Relaxed structures: Ag2Cu2TiS4

In Ag2Cu2TiS4, one S atom in 16 was replaced by P, Se or Sb. All runs used one cell of 36 atoms, in which the atoms and the lattice relaxed.

P substituting for S in Ag2Cu2TiS4 (I-42m), 1 in 16, spin-polarized, relaxed in r2SCAN:
36
Lattice="-5.5271 5.5271 -0.0355 -5.5438 -5.5438 0 5.5728 -0.0289 11.685" pbc="T T T"
Cu -5.521 -2.793 -0.006
Cu -2.75 -0.023 -0.006
S -4.163 -1.381 1.238
S -6.881 1.337 1.212
S -1.337 1.337 1.239
S -4.157 4.157 1.21
Ag -2.761 2.761 2.834
Ag -2.759 -2.785 2.88
Ag -5.527 -0.017 2.945
Ag 0.022 -0.022 2.974
S -6.946 -1.403 4.545
S -4.141 1.402 4.545
S -4.132 -4.14 4.613
S -1.404 -1.412 4.613
Ti -2.761 -2.783 5.84
Ti -2.751 2.751 5.774
Cu 0.008 -2.762 5.876
Cu -2.758 0.011 5.873
Cu 2.762 -0.008 5.876
Cu -0.011 2.758 5.873
P -1.355 1.355 7.022
S -1.415 -4.128 7.1
S 1.455 -1.455 7.142
S -4.124 -1.42 7.062
Ag -5.544 0 8.68
Ag -0.107 0.107 8.656
Ag -2.644 2.644 8.742
Ag -2.785 -2.759 8.82
S -1.291 -1.414 10.413
S -4.121 1.297 10.395
S 1.414 1.291 10.413
S -1.297 4.121 10.395
Ti -5.48 -0.064 11.641
Cu -2.712 -0.057 11.651
Ti 0.057 -0.057 11.663
Cu 0.057 2.712 11.651

P substituting for S in Ag2Cu2TiS4 (I-42m), 1 in 16, spin-polarized, relaxed in PBEsol:
36
Lattice="-5.4642 5.4642 -0.0203 -5.4611 -5.4611 0 5.4841 -0.0229 11.496" pbc="T T T"
Cu -5.449 -2.742 -0.001
Ti -5.447 -0.014 -0.01
Cu -2.719 -0.012 -0.001
S -4.094 -1.367 1.245
S -6.807 1.345 1.224
S -1.34 1.34 1.247
S -4.1 4.1 1.225
Ag -2.713 -2.748 2.848
Ag -2.729 2.729 2.819
Ag -5.452 -0.01 2.889
Ag 0.019 -0.019 2.907
S -4.085 -4.087 4.512
S -6.85 -1.351 4.468
S -1.374 -1.376 4.512
S -4.11 1.389 4.468
Cu -2.731 0.008 5.745
Ti -2.732 2.732 5.709
Cu -0.008 2.731 5.745
Ti -2.726 -2.736 5.751
Cu 0.004 -2.717 5.774
Cu 2.717 -0.004 5.774
P -1.339 1.339 6.942
S -1.38 -4.081 7.005
S -4.083 -1.378 6.981
S 1.404 -1.404 7.04
Ag -5.472 0.011 8.575
Ag -0.101 0.101 8.556
Ag -2.627 2.627 8.601
Ag -2.741 -2.72 8.658
S -1.311 -1.388 10.239
S -4.074 1.326 10.231
S 1.388 1.311 10.239
S -1.326 4.074 10.231
Cu -2.697 -0.032 11.476
Cu 0.032 2.697 11.476
Ti 0.032 5.429 11.474

Se substituting for S in Ag2Cu2TiS4 (I-42m), 1 in 16, relaxed in r2SCAN:
36
Lattice="-5.5383 5.5383 0.0036 -5.5379 -5.5379 0 5.5343 0.0036 11.7347" pbc="T T T"
Cu -5.541 -2.767 0.034
Ti -5.543 0.005 0.02
Cu -2.771 0.003 0.034
Ti -0.006 0.006 0.005
S -6.908 1.37 1.247
S -4.179 4.179 1.242
S -4.19 -1.348 1.278
S -1.35 1.35 1.281
Ag -2.768 -2.77 2.876
Ag -2.778 2.778 2.868
Ag -5.561 0.023 2.985
Ag 0.021 -0.021 2.99
S -4.129 -4.111 4.599
S -6.949 -1.413 4.594
S -1.427 -1.409 4.599
S -4.125 1.411 4.594
Cu -5.523 -2.727 5.839
Cu -8.294 0.012 5.826
Cu -2.811 -0.015 5.839
Cu -5.55 2.756 5.826
Ti -2.775 2.775 5.848
Ti -2.772 -2.766 5.863
S 1.387 -1.387 7.034
S -1.41 -4.128 7.105
S -4.127 -1.411 7.121
Se -1.382 1.382 7.237
Ag 0.184 -0.184 8.846
Ag -5.543 0.006 8.755
Ag -2.765 -2.773 8.851
Ag -2.88 2.88 8.868
S -1.362 -1.365 10.509
S -4.199 1.373 10.492
S 1.365 1.362 10.509
S -1.373 4.199 10.492
Cu -2.779 0.014 11.727
Cu -0.014 2.779 11.727

Se substituting for S in Ag2Cu2TiS4 (I-42m), 1 in 16, relaxed in PBEsol:
36
Lattice="-5.4694 5.4694 0.001 -5.468 -5.468 0 5.4676 0.0003 11.5379" pbc="T T T"
Cu -5.469 -2.733 0.034
Ti -5.472 0.004 0.021
Cu -2.735 0.001 0.034
Ti -0.005 0.005 0.004
S -6.835 1.367 1.242
S -4.112 4.112 1.236
S -4.121 -1.347 1.275
S -1.346 1.346 1.278
Ag -2.743 2.743 2.839
Ag -2.73 -2.738 2.85
Ag -5.489 0.021 2.912
Ag 0.02 -0.02 2.918
S -4.091 -4.075 4.504
S -6.848 -1.379 4.495
S -1.393 -1.377 4.504
S -4.089 1.38 4.495
Cu -5.453 -2.691 5.737
Cu -8.189 0.013 5.727
Cu -2.777 -0.015 5.737
Cu -5.48 2.721 5.727
Ti -2.74 2.74 5.746
Ti -2.736 -2.732 5.765
S 1.357 -1.357 6.933
S -1.377 -4.091 7.005
S -4.09 -1.378 7.021
Se -1.348 1.348 7.128
Ag -5.475 0.007 8.628
Ag -2.73 -2.738 8.681
Ag 0.177 -0.177 8.717
Ag -2.84 2.84 8.697
S -1.355 -1.369 10.314
S -4.128 1.367 10.295
S 1.369 1.355 10.314
S -1.367 4.128 10.295
Cu -2.74 0.01 11.527
Cu -0.01 2.74 11.527

Sb substituting for S in Ag2Cu2TiS4 (I-42m), 1 in 16, spin-polarized, relaxed in r2SCAN:
36
Lattice="-5.5859 5.5859 -0.0252 -5.507 -5.507 0 5.5729 -0.0659 11.8276" pbc="T T T"
Ti -5.519 0.012 0.04
Ti -5.57 5.57 -0.003
Cu -5.498 -2.762 0.066
Cu -2.745 -0.009 0.066
S -6.904 1.397 1.222
S -4.197 4.197 1.219
S -4.169 -1.338 1.315
S -1.318 1.318 1.321
Ag -2.787 2.787 2.836
Ag -2.704 -2.803 2.881
Ag 0.068 -0.068 3.009
Ag -5.554 0.047 2.972
S -4.11 -4.065 4.624
S -1.442 -1.397 4.624
S -6.98 -1.321 4.571
S -4.186 1.473 4.571
Cu -2.741 -5.491 5.847
Cu -0.016 -2.766 5.847
Cu -5.498 -2.606 5.791
Cu -2.901 -0.009 5.791
Ti -2.829 2.829 5.832
Ti -2.754 -2.753 5.92
S 1.394 -1.394 7.061
S -1.392 -4.115 7.154
S -4.127 -1.38 7.175
Sb -1.307 1.307 7.348
Ag -5.599 0.092 8.824
Ag -2.747 -2.76 8.917
Ag -2.907 2.907 8.863
Ag 0.226 -0.226 8.959
S -1.29 -1.444 10.629
S 1.444 1.29 10.629
S -4.16 1.366 10.573
S -1.366 4.16 10.573
Cu -2.729 -0.02 11.782
Cu 0.02 2.729 11.782

Sb substituting for S in Ag2Cu2TiS4 (I-42m), 1 in 16, spin-polarized, relaxed in PBEsol:
36
Lattice="-5.5124 5.5124 -0.0278 -5.4356 -5.4356 0 5.5033 -0.0677 11.6348" pbc="T T T"
Ti -5.45 0.015 0.039
Ti -5.5 5.5 -0.009
Cu -5.429 -2.724 0.062
Cu -2.712 -0.007 0.062
S -6.832 1.397 1.218
S -4.13 4.13 1.212
S -4.101 -1.335 1.31
S -1.319 1.319 1.317
Ag -2.756 2.756 2.806
Ag -2.677 -2.759 2.863
Ag 0.06 -0.06 2.937
Ag -5.484 0.048 2.9
S -4.07 -4.034 4.535
S -1.402 -1.365 4.535
S -6.872 -1.294 4.471
S -4.141 1.437 4.471
Cu -5.417 -2.569 5.69
Cu -2.866 -0.018 5.69
Ti -2.786 2.786 5.729
Cu -2.697 -5.426 5.752
Ti -2.713 -2.723 5.827
Cu -0.01 -2.739 5.752
S 1.367 -1.367 6.956
S -1.352 -4.084 7.056
S -4.083 -1.353 7.085
Sb -1.273 1.273 7.247
Ag -5.516 0.08 8.698
Ag -2.88 2.88 8.711
Ag -2.702 -2.733 8.75
Ag 0.247 -0.247 8.839
S -1.289 -1.441 10.436
S 1.441 1.289 10.436
S -4.089 1.362 10.376
S -1.362 4.089 10.376
Cu -2.693 -0.019 11.586
Cu 0.019 2.693 11.586
